Relaxed surfaces of MgIn9 (P4/mmm)

Miller indices refer to the conventional cell with roughly a = 3.3 Å, c = 23.5 Å. A slab's termination, or an adsorbate's site, needn't be the most stable one. Unless it was free, the lattice is the bulk crystal's, which may come from another functional.

A (105) slab (36 In and 4 Mg atoms), relaxed in r2SCAN+rVV10:
40
Lattice="3.2307 0 0 0 28.9445 0 0 0 22.6591" pbc="T T F"
In 0 21.867 7.249
In 1.615 18.854 7.293
In 0 3.932 7.422
In 1.615 6.962 7.407
In 1.615 12.872 7.438
In 0 15.844 7.356
In 1.615 24.711 7.446
In 1.615 1.071 7.525
In 0 9.914 7.475
Mg 0 27.343 7.554
In 0 19.897 9.906
In 1.615 5.003 10.047
In 0 7.959 10.049
In 1.615 16.889 9.97
In 1.615 22.782 9.977
In 0 2.014 10.149
In 1.615 10.99 10.078
In 0 13.96 10.052
Mg 0 25.423 10.096
In 1.615 28.086 10.147
In 0 17.915 12.51
In 1.615 20.788 12.512
In 0 5.97 12.608
In 1.615 8.939 12.581
In 0 11.97 12.611
In 1.615 14.926 12.612
Mg 0 23.451 12.564
In 1.615 3.04 12.69
In 1.615 26.092 12.682
In 0 0.033 12.753
In 1.615 18.859 15.134
Mg 0 21.531 15.105
In 1.615 7.057 15.221
In 0 10.015 15.184
In 0 15.997 15.237
In 1.615 24.163 15.213
In 0 4.086 15.303
In 1.615 12.968 15.252
In 1.615 1.075 15.366
In 0 27.007 15.41

A (001) slab (9 In and 1 Mg atoms), relaxed in r2SCAN+rVV10 with the first 6 atoms held:
10
Lattice="3.2307 0 0 0 3.2307 0 0 0 35.8611" pbc="T T F"
In 1.615 1.615 12.075
In 0 0 14.529
In 1.615 1.615 16.979
In 0 0 19.476
In 1.615 1.615 21.93
Mg 0 0 24.083
In 1.615 1.615 7.167
In 0 0 9.618
In 1.615 1.615 26.249
In 0 0 28.723

A (110) slab (45 In and 5 Mg atoms), relaxed in r2SCAN+rVV10:
50
Lattice="4.5689 0 0 0 24.0177 0 0 0 23.4778" pbc="T T F"
In 0 4.562 7.044
In 0 19.456 7.044
In 2.284 2.25 7.116
In 2.284 7.03 7.104
In 0 9.53 7.096
In 2.284 12.009 7.102
In 0 14.488 7.096
In 2.284 16.987 7.104
In 2.284 21.768 7.116
Mg 0 0 7.2
Mg 2.284 0 9.435
In 0 2.21 9.417
In 2.284 4.609 9.416
In 0 7.095 9.431
In 2.284 9.551 9.421
In 0 12.009 9.414
In 2.284 14.467 9.421
In 0 16.923 9.431
In 2.284 19.409 9.416
In 0 21.808 9.417
Mg 0 0 11.739
In 2.284 2.197 11.739
In 0 4.608 11.739
In 2.284 7.094 11.739
In 0 9.548 11.739
In 2.284 12.009 11.739
In 0 14.47 11.739
In 2.284 16.924 11.739
In 0 19.409 11.739
In 2.284 21.821 11.739
Mg 2.284 0 14.042
In 0 7.095 14.047
In 0 16.923 14.047
In 0 2.21 14.061
In 2.284 4.609 14.062
In 2.284 9.551 14.057
In 0 12.009 14.064
In 2.284 14.467 14.057
In 2.284 19.409 14.062
In 0 21.808 14.061
Mg 0 0 16.278
In 2.284 2.25 16.362
In 0 4.562 16.434
In 2.284 7.03 16.374
In 0 9.53 16.382
In 2.284 12.009 16.375
In 0 14.488 16.382
In 2.284 16.987 16.374
In 0 19.456 16.434
In 2.284 21.768 16.362

A (118) slab (81 In and 9 Mg atoms), relaxed in r2SCAN+rVV10:
90
Lattice="4.5689 0 0 0 30.1802 0 0 0 31.4923" pbc="T T F"
In 0 16.053 7.219
In 0 12.97 7.743
In 0 9.719 8.152
Mg 2.284 17.838 8.407
In 0 6.228 8.488
In 0 2.904 8.83
In 2.284 14.847 9.077
In 0 23.052 9.091
In 0 26.529 9.066
In 0 29.82 9.07
In 0 19.656 9.41
In 2.284 11.581 9.53
In 2.284 8.119 9.797
In 2.284 4.69 10.228
Mg 0 16.575 10.371
In 2.284 1.364 10.544
In 2.284 24.842 10.551
In 2.284 28.22 10.638
In 2.284 21.465 10.683
In 0 13.498 10.928
In 0 10.022 11.341
In 2.284 18.266 11.526
In 0 6.551 11.685
In 0 3.153 12.094
Mg 2.284 15.182 12.205
In 0 23.359 12.337
In 0 26.668 12.323
In 0 29.998 12.346
In 2.284 12.023 12.655
In 0 20.109 12.702
In 2.284 8.49 13.033
In 2.284 5.013 13.454
In 0 16.827 13.51
In 2.284 1.648 13.868
In 2.284 25.184 13.917
Mg 0 13.705 14.001
In 2.284 28.479 13.96
In 2.284 21.99 14.154
In 0 10.55 14.403
In 0 6.984 14.845
In 2.284 18.798 14.769
In 2.284 15.361 15.337
In 0 3.584 15.357
In 0 0.344 15.72
Mg 2.284 12.197 15.746
In 0 27.287 15.746
In 0 24.05 15.772
In 0 20.81 16.136
In 2.284 9.033 16.155
In 0 17.409 16.647
In 2.284 5.596 16.723
In 0 13.844 17.09
In 2.284 2.403 17.339
Mg 0 10.689 17.491
In 2.284 26.095 17.532
In 2.284 22.746 17.625
In 2.284 29.39 17.575
In 0 7.566 17.982
In 2.284 19.38 18.038
In 2.284 15.903 18.459
In 0 4.284 18.791
In 2.284 12.371 18.838
In 0 24.575 19.146
In 0 1.034 19.155
In 0 27.905 19.17
Mg 2.284 9.212 19.287
In 0 21.24 19.399
In 0 17.842 19.807
In 2.284 6.127 19.966
In 0 14.371 20.151
In 0 10.896 20.565
In 2.284 2.928 20.81
In 2.284 23.029 20.948
In 2.284 26.353 20.854
In 2.284 29.732 20.941
Mg 0 7.819 21.121
In 2.284 19.704 21.264
In 2.284 16.274 21.695
In 2.284 12.813 21.962
In 0 4.737 22.082
In 0 1.342 22.402
In 2.284 9.546 22.415
In 0 24.754 22.423
In 0 28.045 22.426
In 0 21.489 22.663
In 0 18.166 23.004
Mg 2.284 6.556 23.085
In 0 14.675 23.34
In 0 11.423 23.75
In 0 8.34 24.273

A (2 0 13) slab (90 In and 10 Mg atoms), relaxed in r2SCAN+rVV10:
100
Lattice="3.2307 0 0 0 61.7283 0 0 0 26.9102" pbc="T T F"
In 0 11.638 7.513
In 1.615 8.746 7.588
In 1.615 14.528 7.589
In 0 42.362 7.67
In 1.615 45.302 7.803
In 0 17.46 7.904
In 0 48.447 7.994
In 1.615 20.224 8.35
In 1.615 25.484 8.43
Mg 0 22.831 8.453
In 1.615 51.323 8.464
In 0 28.272 8.808
Mg 0 53.929 8.773
In 1.615 31.195 9.131
In 1.615 56.578 9.113
In 0 59.399 9.22
In 1.615 0.681 9.442
In 0 34.148 9.452
In 0 39.954 9.641
In 0 3.592 9.703
In 1.615 37.07 9.663
In 1.615 6.503 9.769
In 0 9.592 10.236
In 1.615 12.473 10.225
In 1.615 43.12 10.308
In 0 15.33 10.421
In 0 46.183 10.461
In 1.615 18.134 10.808
In 1.615 49.09 10.802
Mg 0 20.773 11.034
In 1.615 23.411 11.106
Mg 0 51.721 11.152
In 0 26.16 11.28
In 1.615 54.375 11.445
In 1.615 29.09 11.641
In 0 32.008 11.887
In 0 57.341 11.859
In 1.615 60.292 11.936
In 0 1.502 12.157
In 1.615 34.983 12.16
In 0 37.982 12.33
In 1.615 4.54 12.38
In 1.615 40.816 12.401
In 0 7.442 12.546
In 0 43.993 12.833
In 1.615 10.397 12.879
In 0 13.251 12.971
In 1.615 46.912 13.139
In 1.615 16.03 13.247
Mg 0 18.69 13.455
Mg 0 49.554 13.455
In 1.615 21.35 13.664
In 1.615 52.196 13.771
In 0 24.129 13.939
In 1.615 26.983 14.031
In 0 55.115 14.077
In 0 29.938 14.364
In 1.615 32.84 14.53
In 1.615 58.292 14.509
In 0 61.126 14.58
In 1.615 2.397 14.75
In 0 35.878 14.753
In 0 5.372 15.023
In 1.615 38.817 14.975
In 0 41.768 15.051
In 1.615 8.29 15.269
In 1.615 44.733 15.465
In 0 11.22 15.631
In 1.615 13.969 15.804
Mg 0 47.388 15.758
Mg 0 16.607 15.877
In 1.615 19.246 16.102
In 1.615 50.018 16.108
In 0 52.925 16.449
In 0 22.05 16.489
In 1.615 55.988 16.603
In 1.615 24.907 16.685
In 0 27.788 16.674
In 1.615 30.877 17.141
In 1.615 0.31 17.248
In 0 33.788 17.208
In 0 59.155 17.27
In 0 3.232 17.458
In 1.615 36.699 17.468
In 0 39.71 17.69
In 1.615 6.185 17.779
In 1.615 42.53 17.797
In 0 9.108 18.102
Mg 0 45.179 18.137
In 1.615 47.785 18.446
In 1.615 11.896 18.48
Mg 0 14.549 18.457
In 1.615 17.156 18.56
In 0 50.661 18.917
In 0 19.92 19.006
In 1.615 53.806 19.107
In 0 56.746 19.24
In 1.615 22.852 19.321
In 1.615 28.634 19.322
In 0 25.742 19.397

A (106) slab (45 In and 5 Mg atoms), relaxed in r2SCAN+rVV10 with the first 18 atoms held:
50
Lattice="3.2307 0 0 0 30.8642 0 0 0 26.5993" pbc="T T F"
In 0 17.133 11.128
In 1.615 20.057 11.412
Mg 0 22.748 11.507
In 1.615 25.439 11.603
In 0 28.363 11.887
In 1.615 0.456 12.198
In 0 3.377 12.48
In 1.615 6.301 12.764
In 0 9.226 13.049
In 1.615 12.147 13.331
In 0 15.104 13.642
In 1.615 18.028 13.926
Mg 0 20.719 14.021
In 1.615 23.41 14.117
In 0 26.334 14.401
In 1.615 29.291 14.712
In 0 1.348 14.994
In 1.615 4.272 15.278
In 1.615 4.752 7.393
In 0 7.614 7.573
In 1.615 10.551 7.771
In 0 13.5 8.034
In 1.615 16.385 8.327
In 0 19.316 8.614
In 1.615 22.148 8.879
Mg 0 24.801 8.984
In 1.615 27.54 9.169
In 0 30.457 9.415
In 1.615 2.524 9.635
In 0 5.512 10.103
In 1.615 8.446 10.318
In 0 11.354 10.563
In 1.615 14.236 10.851
In 0 7.2 15.524
In 1.615 10.103 15.856
In 0 13.03 16.134
In 1.615 15.912 16.367
Mg 0 18.61 16.481
In 1.615 21.288 16.566
In 0 24.232 16.978
In 1.615 27.165 17.146
In 0 30.126 17.454
In 1.615 2.258 17.793
In 0 5.197 18.069
In 1.615 8.079 18.358
In 0 11.034 18.741
In 1.615 13.866 18.945
Mg 0 16.554 19.009
In 1.615 19.192 19.1
In 0 22.028 19.315

A (106) slab (45 In and 5 Mg atoms), relaxed in r2SCAN+rVV10 with the first 18 atoms held:
50
Lattice="3.2307 0 0 0 30.8642 0 0 0 26.6286" pbc="T T F"
In 1.615 20.057 11.13
Mg 0 22.748 11.226
In 1.615 25.439 11.321
In 0 28.363 11.605
In 1.615 0.456 11.916
In 0 3.377 12.198
In 1.615 6.301 12.483
In 0 9.226 12.767
In 1.615 12.147 13.049
In 0 15.104 13.36
In 1.615 18.028 13.644
Mg 0 20.719 13.74
In 1.615 23.41 13.835
In 0 26.334 14.12
In 1.615 29.291 14.431
In 0 1.348 14.712
In 1.615 4.272 14.997
In 0 7.197 15.281
In 0 7.665 7.447
In 1.615 10.601 7.61
In 0 13.52 7.747
In 1.615 16.414 8.035
In 0 19.345 8.334
In 1.615 22.172 8.601
Mg 0 24.819 8.7
In 1.615 27.535 8.852
In 0 30.439 9.139
In 1.615 2.534 9.453
In 0 5.4 9.624
In 1.615 8.438 10.136
In 0 11.404 10.325
In 1.615 14.285 10.561
In 0 17.183 10.873
In 1.615 10.113 15.549
In 0 13.051 15.87
In 1.615 15.907 16.127
Mg 0 18.597 16.216
In 1.615 21.264 16.326
In 0 24.177 16.444
In 1.615 27.253 16.948
In 0 30.147 17.173
In 1.615 2.225 17.48
In 0 5.204 17.788
In 1.615 8.12 18.081
In 0 11.037 18.426
In 1.615 13.869 18.712
Mg 0 16.539 18.785
In 1.615 19.181 18.857
In 0 22.01 19.063
In 1.615 24.96 19.106

A (104) slab (36 In and 4 Mg atoms), relaxed in r2SCAN+rVV10 with the first 16 atoms held:
40
Lattice="3.2307 0 0 0 27.2736 0 0 0 25.3181" pbc="T T F"
In 1.615 11.067 10.514
In 0 8.145 10.776
In 1.615 5.218 11.036
In 0 2.29 11.295
In 1.615 26.641 11.557
In 0 23.677 11.796
In 1.615 20.751 12.056
Mg 0 18.089 12.458
In 1.615 15.427 12.86
In 0 12.501 13.12
In 1.615 9.537 13.359
In 0 6.614 13.621
In 1.615 3.687 13.881
In 0 0.76 14.14
In 1.615 25.11 14.402
In 0 22.147 14.641
In 1.615 18.362 7.257
In 0 15.6 7.583
In 1.615 12.749 7.744
In 0 9.854 7.939
In 1.615 6.904 8.225
In 0 3.96 8.492
In 1.615 1.051 8.737
In 0 25.368 8.986
In 1.615 22.475 9.258
Mg 0 19.78 9.535
In 1.615 17.032 10.097
In 0 14.062 10.378
In 1.615 19.207 14.854
Mg 0 16.508 15.213
In 1.615 13.723 15.786
In 0 10.843 15.927
In 1.615 7.9 16.199
In 0 4.971 16.399
In 1.615 2.008 16.687
In 0 26.32 16.954
In 1.615 23.378 17.199
In 0 20.465 17.46
In 1.615 17.673 17.68
Mg 0 15.098 18.003

A (104) slab (36 In and 4 Mg atoms), relaxed in r2SCAN+rVV10 with the first 15 atoms held:
40
Lattice="3.2307 0 0 0 27.2736 0 0 0 25.4603" pbc="T T F"
In 1.615 6.748 10.776
In 0 3.821 11.035
In 1.615 0.898 11.297
In 0 25.208 11.536
In 1.615 22.282 11.796
Mg 0 19.62 12.198
In 1.615 16.958 12.6
In 0 14.031 12.86
In 1.615 11.067 13.1
In 0 8.145 13.361
In 1.615 5.218 13.621
In 0 2.29 13.88
In 1.615 26.641 14.142
In 0 23.677 14.381
In 1.615 20.751 14.641
In 0 17.143 7.407
In 1.615 14.256 7.62
In 0 11.411 7.83
In 1.615 8.495 8.063
In 0 5.481 8.225
In 1.615 2.574 8.459
In 0 26.897 8.722
In 1.615 24.023 8.984
Mg 0 21.352 9.317
In 1.615 18.756 9.68
In 0 15.702 10.19
In 1.615 12.718 10.4
In 0 9.754 10.621
Mg 0 18.092 14.976
In 1.615 15.369 15.258
In 0 12.192 15.739
In 1.615 9.294 15.944
In 0 6.42 16.178
In 1.615 3.495 16.439
In 0 0.57 16.706
In 1.615 24.885 16.94
In 0 21.954 17.245
In 1.615 19.142 17.469
Mg 0 16.525 17.761
In 1.615 13.848 17.936

A (107) slab (45 In and 5 Mg atoms), relaxed in r2SCAN+rVV10 with the first 21 atoms held:
50
Lattice="3.2307 0 0 0 32.9891 0 0 0 27.9172" pbc="T T F"
In 1.615 25.98 11.671
In 0 9.702 11.874
In 0 28.871 12.174
In 1.615 12.596 12.38
Mg 0 15.271 12.681
In 1.615 31.766 12.681
In 1.615 17.947 12.981
In 0 1.671 13.187
In 0 20.841 13.487
In 1.615 4.562 13.691
In 1.615 23.766 14.023
In 0 7.487 14.226
In 0 26.657 14.526
In 1.615 10.381 14.732
Mg 0 13.057 15.033
In 1.615 29.551 15.033
In 1.615 15.732 15.333
In 0 32.446 15.54
In 0 18.626 15.839
In 1.615 2.348 16.043
In 1.615 21.551 16.375
In 0 14.324 7.316
In 1.615 17.147 7.722
Mg 0 19.768 8.024
In 1.615 22.46 8.297
In 0 25.289 8.764
In 1.615 28.232 9.306
In 0 11.922 9.526
In 0 31.147 9.821
In 1.615 14.853 10.097
In 1.615 1.089 10.369
Mg 0 17.527 10.384
In 1.615 20.225 10.695
In 0 4.017 10.877
In 0 23.073 11.176
In 1.615 6.855 11.343
In 0 5.224 16.574
In 0 24.379 16.856
In 1.615 8.049 17.039
In 1.615 27.244 17.311
Mg 0 10.746 17.399
In 1.615 13.393 17.702
In 0 30.147 17.735
In 0 16.223 18.167
In 1.615 0.155 18.335
In 1.615 19.157 18.687
In 0 22.032 19.237
In 1.615 24.991 19.701
In 0 27.896 20.113
In 1.615 30.758 20.454

A (107) slab (45 In and 5 Mg atoms), relaxed in r2SCAN+rVV10 with the first 18 atoms held:
50
Lattice="3.2307 0 0 0 32.9891 0 0 0 25.7687" pbc="T T F"
In 1.615 26.806 10.833
In 0 10.53 11.039
In 0 29.7 11.339
In 1.615 13.421 11.542
In 1.615 32.625 11.874
In 0 16.346 12.078
In 0 2.526 12.378
In 1.615 19.24 12.584
In 1.615 5.421 12.884
Mg 0 21.916 12.884
In 1.615 24.591 13.185
In 0 8.315 13.391
In 0 27.485 13.691
In 1.615 11.206 13.894
In 1.615 30.41 14.226
In 0 14.131 14.43
In 0 0.312 14.73
In 1.615 17.025 14.936
In 1.615 4.156 7.352
In 0 20.892 7.479
In 0 6.967 7.841
In 1.615 23.684 7.919
In 1.615 9.84 8.218
Mg 0 26.311 8.187
In 1.615 29.034 8.541
In 0 12.797 8.733
In 0 31.932 9.028
In 1.615 15.714 9.277
In 1.615 1.838 9.461
In 0 18.605 9.68
In 0 4.728 10.161
In 1.615 21.49 10.298
In 1.615 7.652 10.645
Mg 0 24.139 10.588
In 1.615 3.19 15.123
Mg 0 19.692 15.181
In 1.615 22.341 15.47
In 0 6.114 15.608
In 0 25.226 16.089
In 1.615 9.004 16.308
In 1.615 28.117 16.491
In 0 11.899 16.741
In 0 31.034 17.035
In 1.615 14.797 17.228
In 1.615 1.002 17.551
Mg 0 17.52 17.582
In 1.615 20.147 17.85
In 0 3.874 17.928
In 0 22.939 18.29
In 1.615 6.685 18.417

A (111) slab (90 In and 10 Mg atoms), relaxed in r2SCAN+rVV10 with the first 38 atoms held:
100
Lattice="9.1378 0 0 2.2845 24.1261 0 0 0 25.7109" pbc="T T F"
In 4.569 1.495 10.785
In 9.138 1.495 10.785
In 2.284 3.938 11.018
In 6.853 3.938 11.018
In 4.569 6.423 11.254
In 9.138 6.423 11.254
In 2.284 8.862 11.486
In 6.853 8.862 11.486
In 4.569 11.306 11.718
In 9.138 11.306 11.718
In 2.284 13.75 11.951
In 6.853 13.75 11.951
In 4.569 16.189 12.183
In 9.138 16.189 12.183
In 2.284 18.674 12.419
In 6.853 18.674 12.419
In 4.569 21.117 12.652
In 9.138 21.117 12.652
Mg 2.284 23.261 12.855
Mg 6.853 23.261 12.855
In 2.284 1.279 13.059
In 6.853 1.279 13.059
In 4.569 3.722 13.292
In 9.138 3.722 13.292
In 2.284 6.207 13.528
In 6.853 6.207 13.528
In 4.569 8.646 13.76
In 9.138 8.646 13.76
In 2.284 11.09 13.993
In 6.853 11.09 13.993
In 4.569 13.533 14.225
In 9.138 13.533 14.225
In 2.284 15.972 14.457
In 6.853 15.972 14.457
In 4.569 18.458 14.693
In 9.138 18.458 14.693
In 2.284 20.9 14.926
In 6.853 20.9 14.926
In 9.117 12.291 7.401
In 2.19 14.574 7.483
In 6.928 14.586 7.467
In 4.554 16.911 7.576
In 9.123 17.004 7.674
In 2.269 19.379 7.675
In 6.849 19.378 7.683
In 4.568 21.605 7.98
In 9.138 21.614 7.985
Mg 2.283 23.795 8.283
Mg 6.852 23.795 8.284
In 2.273 1.912 8.475
In 6.857 1.916 8.477
In 4.561 4.212 8.688
In 9.14 4.235 8.681
In 2.254 6.788 8.918
In 6.876 6.818 8.94
In 4.54 9.198 9.128
In 9.148 9.321 9.132
In 2.403 11.665 9.373
In 6.708 11.65 9.381
In 4.57 14.12 9.604
In 9.126 14.268 9.845
In 2.317 16.679 9.924
In 6.796 16.687 9.925
In 4.548 19.086 10.082
In 9.127 19.095 10.127
In 2.276 21.387 10.311
In 6.854 21.382 10.31
Mg 4.57 23.504 10.536
Mg 9.136 23.511 10.535
Mg 4.571 23.011 15.176
Mg 9.137 23.017 15.175
In 4.568 1.013 15.401
In 9.147 1.009 15.4
In 2.295 3.3 15.584
In 6.875 3.31 15.629
In 4.626 5.709 15.786
In 9.105 5.716 15.787
In 2.296 8.127 15.866
In 6.852 8.276 16.107
In 4.715 10.745 16.329
In 9.019 10.731 16.337
In 2.274 13.075 16.579
In 6.882 13.197 16.583
In 4.546 15.577 16.771
In 9.168 15.608 16.793
In 2.282 18.16 17.03
In 6.861 18.184 17.022
In 4.566 20.479 17.234
In 9.149 20.484 17.236
Mg 2.286 22.727 17.428
Mg 6.855 22.727 17.427
In 2.285 0.781 17.726
In 6.855 0.791 17.731
In 4.573 3.017 18.028
In 9.153 3.016 18.036
In 2.299 5.391 18.036
In 6.868 5.484 18.135
In 4.495 7.81 18.243
In 9.232 7.822 18.228
In 2.305 10.105 18.31

A (115) slab (45 In and 5 Mg atoms), relaxed in r2SCAN+rVV10 with the first 25 atoms held:
50
Lattice="4.5689 0 0 2.2845 26.5954 0 0 0 26.5499" pbc="T T F"
In 4.569 25.851 11.128
In 4.569 4.704 11.189
In 2.284 10.118 11.235
Mg 2.284 20.709 11.212
In 4.569 15.567 11.296
In 4.569 22.654 12.137
In 4.569 1.51 12.2
In 2.284 6.92 12.243
In 4.569 12.331 12.287
In 2.284 17.782 12.35
In 2.284 24.87 13.191
In 2.284 3.722 13.252
In 4.569 9.137 13.298
Mg 4.569 19.728 13.275
In 2.284 14.585 13.359
In 2.284 21.673 14.2
In 2.284 0.529 14.263
In 4.569 5.939 14.306
In 2.284 11.35 14.35
In 4.569 16.801 14.413
In 4.569 2.741 15.315
Mg 2.284 18.746 15.338
In 4.569 23.889 15.254
In 2.284 8.156 15.361
In 4.569 13.604 15.422
In 4.563 17.98 7.266
In 4.556 14.745 8.239
In 2.282 19.932 8.174
In 4.562 11.362 9.243
Mg 4.568 21.786 9.188
In 2.28 6.074 9.297
In 2.276 16.82 9.252
In 4.57 8.213 10.049
In 2.28 13.415 10.146
In 2.286 23.833 10.119
In 2.284 2.634 10.266
In 4.571 18.841 10.339
In 4.571 20.613 16.212
In 4.569 10.23 16.334
In 2.281 4.753 16.415
In 2.289 15.618 16.418
In 2.286 26.026 16.388
In 4.568 6.856 17.278
In 2.292 22.626 17.307
Mg 4.571 17.666 17.356
In 2.284 1.329 17.497
In 4.564 3.353 18.336
In 4.582 24.674 18.316
In 2.294 19.519 18.381
In 4.583 21.46 19.296

A (312) slab (99 In and 11 Mg atoms), relaxed in r2SCAN+rVV10:
110
Lattice="10.2164 0 0 4.0865 24.1045 0 0 0 25.3511" pbc="T T F"
In 1.429 4.446 7.332
In 6.311 2.176 7.433
In 3.68 16.895 7.66
Mg 5.336 23.955 7.836
In 8.437 4.37 7.919
In 8.632 14.257 7.942
In 3.399 6.877 7.983
In 5.464 14.366 8.136
In 10.459 21.7 8.126
In 3.29 2.147 8.177
In 8.418 9.472 8.152
In 10.725 16.72 8.248
In 10.429 11.8 8.311
In 3.381 12.006 8.267
In 5.613 19.394 8.261
In 5.244 9.46 8.538
In 10.281 7.02 8.636
Mg 12.358 24.094 8.565
In 12.608 19.62 8.823
In 7.384 21.879 8.782
In 5.377 4.729 9.124
In 7.503 16.988 9.052
In 10.323 2.263 9.29
In 1.978 9.402 9.54
Mg 5.214 0.126 9.567
In 7.129 12.061 9.684
In 2.508 14.777 9.744
In 9.374 19.37 9.789
In 7.217 7.124 9.903
In 4.16 22.076 9.888
In 2.255 4.847 10.317
In 7.273 2.427 10.414
In 4.529 17.424 10.631
Mg 2.171 0.343 10.698
In 9.595 14.983 10.829
In 9.25 4.919 11.005
In 4.09 7.469 11.04
In 11.319 22.296 11.049
In 9.25 10.085 11.105
In 4.305 12.539 11.184
In 6.363 14.954 11.23
In 4.194 2.618 11.288
In 11.276 12.425 11.281
In 11.573 17.573 11.251
In 6.406 20.062 11.274
In 5.979 9.866 11.641
Mg 9.251 0.472 11.653
In 10.97 7.514 11.796
In 8.245 22.489 11.953
In 13.366 20.077 12.066
In 6.175 5.266 12.309
In 8.321 17.663 12.275
In 1.026 2.807 12.374
In 2.814 10.094 12.586
Mg 6.13 0.693 12.676
In 8.173 12.745 12.676
In 3.316 15.396 12.765
In 10.172 20.224 13.042
In 5.104 22.683 12.977
In 8.025 7.827 13.076
In 2.98 5.413 13.285
In 8.101 3.001 13.398
In 5.377 17.976 13.555
Mg 3.008 0.913 13.698
In 10.367 15.624 13.71
In 9.94 5.428 14.077
In 4.773 7.917 14.1
In 9.983 10.536 14.121
In 5.07 13.066 14.07
In 12.153 22.872 14.063
In 12.041 12.951 14.167
In 7.096 15.405 14.246
In 5.027 3.194 14.302
In 12.256 18.021 14.311
In 7.096 20.571 14.346
In 6.751 10.507 14.522
Mg 10.088 1.043 14.654
In 1.601 8.066 14.72
In 9.073 23.063 14.937
In 3.875 20.643 15.034
In 9.129 18.366 15.448
In 1.97 3.414 15.463
In 6.972 6.12 15.562
In 3.622 10.713 15.607
In 9.218 13.429 15.667
Mg 7.045 1.26 15.784
In 4.151 16.089 15.811
In 6.023 23.227 16.061
In 10.969 20.761 16.227
In 8.843 8.502 16.3
In 3.738 5.87 16.528
In 8.962 3.611 16.569
In 6.066 18.47 16.715
Mg 3.988 1.396 16.786
In 11.102 16.03 16.813
In 5.917 13.69 17.04
In 10.733 6.096 17.09
In 5.621 8.77 17.103
In 2.749 13.484 17.084
In 5.888 3.79 17.225
In 10.882 11.124 17.215
In 7.929 16.018 17.199
In 13.056 23.343 17.174
In 7.714 11.233 17.409
In 12.947 18.614 17.368
In 7.91 21.12 17.432
Mg 0.794 1.536 17.515
In 2.45 8.595 17.691
In 10.036 23.314 17.918
In 4.701 21.044 18.019

A (203) slab (63 In and 7 Mg atoms), relaxed in r2SCAN+rVV10 with the first 42 atoms held:
70
Lattice="3.2307 0 0 0 49.0034 0 0 0 29.3827" pbc="T T F"
In 1.615 45.934 11.494
In 0 38.36 11.614
In 1.615 30.827 11.742
Mg 0 23.543 11.92
In 1.615 16.26 12.099
In 0 8.726 12.227
In 1.615 1.153 12.346
In 0 43.209 12.592
In 1.615 35.634 12.712
In 0 28.06 12.832
In 1.615 21.113 13.078
In 0 13.539 13.198
In 1.615 6.005 13.325
Mg 0 47.725 13.504
In 1.615 40.442 13.682
In 0 32.909 13.81
In 1.615 25.335 13.93
In 0 18.388 14.176
In 1.615 10.813 14.295
In 0 3.239 14.415
In 1.615 45.295 14.661
In 0 37.721 14.781
In 1.615 30.188 14.909
Mg 0 22.904 15.087
In 1.615 15.621 15.266
In 0 8.087 15.393
In 1.615 0.514 15.513
In 0 42.57 15.759
In 1.615 34.995 15.879
In 0 27.421 15.999
In 1.615 20.474 16.245
In 0 12.9 16.364
In 1.615 5.366 16.492
Mg 0 47.086 16.671
In 1.615 39.803 16.849
In 0 32.27 16.977
In 1.615 24.696 17.097
In 0 17.749 17.343
In 1.615 10.174 17.462
In 0 2.6 17.582
In 1.615 44.656 17.828
In 0 37.082 17.948
Mg 0 48.872 7.341
In 1.615 46.471 8.348
Mg 0 24.139 8.915
In 1.615 1.765 9.148
In 0 43.864 9.41
In 1.615 21.651 9.971
In 1.615 6.579 10.277
Mg 0 48.332 10.415
In 1.615 41.14 10.56
In 1.615 26.05 10.8
In 0 18.96 10.981
In 0 3.796 11.072
In 1.615 29.559 18.186
In 1.615 15.023 18.439
In 0 7.369 18.471
In 1.615 48.866 18.691
In 1.615 34.315 18.913
In 0 41.948 18.883
In 0 26.798 19.043
In 0 12.32 19.511
In 1.615 4.674 19.8
In 1.615 39.125 19.99
In 0 31.548 20.108
In 1.615 9.56 20.499
In 0 1.889 20.666
In 0 36.392 21.014
In 0 6.925 21.597
In 1.615 33.682 21.984

A (108) slab (45 In and 5 Mg atoms), relaxed in r2SCAN+rVV10 with the first 29 atoms held:
50
Lattice="3.2307 0 0 0 35.2824 0 0 0 29.0054" pbc="T T F"
In 0 8.48 11.568
In 1.615 32.807 11.645
In 0 21.853 11.721
In 0 0.379 12.343
In 1.615 11.333 12.266
In 1.615 24.735 12.451
Mg 0 13.983 12.744
In 1.615 3.23 13.038
In 0 27.586 13.146
In 1.615 16.632 13.223
In 0 6.113 13.768
In 1.615 30.441 13.844
In 0 19.486 13.92
In 1.615 8.967 14.466
In 0 33.295 14.543
In 1.615 22.369 14.65
Mg 0 11.616 14.944
In 1.615 0.864 15.238
In 0 25.22 15.345
In 1.615 14.266 15.422
In 0 3.747 15.967
In 1.615 28.074 16.043
In 0 17.119 16.12
In 1.615 6.6 16.665
In 0 30.928 16.742
In 1.615 20.002 16.849
Mg 0 9.25 17.143
In 1.615 33.779 17.437
In 0 22.853 17.544
In 0 13.385 7.326
In 1.615 16.17 7.913
Mg 0 18.761 8.381
In 1.615 21.421 8.81
In 0 10.871 9.385
In 0 24.209 9.489
In 1.615 13.756 10.137
In 1.615 27.104 10.233
Mg 0 16.387 10.605
In 0 29.95 10.915
In 1.615 19.053 11.082
In 1.615 11.857 17.645
In 1.615 25.688 18.174
In 0 14.631 18.289
In 0 28.528 18.797
In 1.615 17.478 19.009
In 1.615 31.444 19.583
In 0 20.322 19.72
In 1.615 23.264 20.407
In 0 26.12 21.022
In 1.615 28.938 21.562

A (103) slab (36 In and 4 Mg atoms), relaxed in r2SCAN+rVV10 with the first 16 atoms held:
40
Lattice="3.2307 0 0 0 25.8995 0 0 0 25.8713" pbc="T T F"
In 1.615 0.184 10.746
In 0 13.413 10.858
In 1.615 10.532 11.438
Mg 0 23.482 11.438
In 0 7.651 12.017
In 1.615 20.88 12.13
In 1.615 4.775 12.598
In 0 18 12.709
In 0 1.855 13.162
In 1.615 15.08 13.273
In 1.615 24.874 13.742
In 0 12.204 13.854
In 1.615 9.323 14.434
Mg 0 22.273 14.434
In 0 6.442 15.013
In 1.615 19.671 15.126
In 0 4.179 7.315
In 1.615 17.512 7.53
In 1.615 1.433 7.821
In 0 14.672 7.949
In 1.615 11.813 8.43
Mg 0 24.72 8.401
In 0 8.915 9.035
In 1.615 22.187 9.078
In 1.615 6.059 9.505
In 0 19.431 9.642
In 0 3.073 10.284
In 1.615 16.339 10.431
In 1.615 3.516 15.44
In 0 16.782 15.587
In 0 0.424 16.23
In 1.615 13.796 16.366
In 0 10.939 16.837
In 1.615 23.567 16.793
In 1.615 8.041 17.441
Mg 0 21.034 17.471
In 0 5.182 17.922
In 1.615 18.422 18.05
In 1.615 2.342 18.342
In 0 15.675 18.556
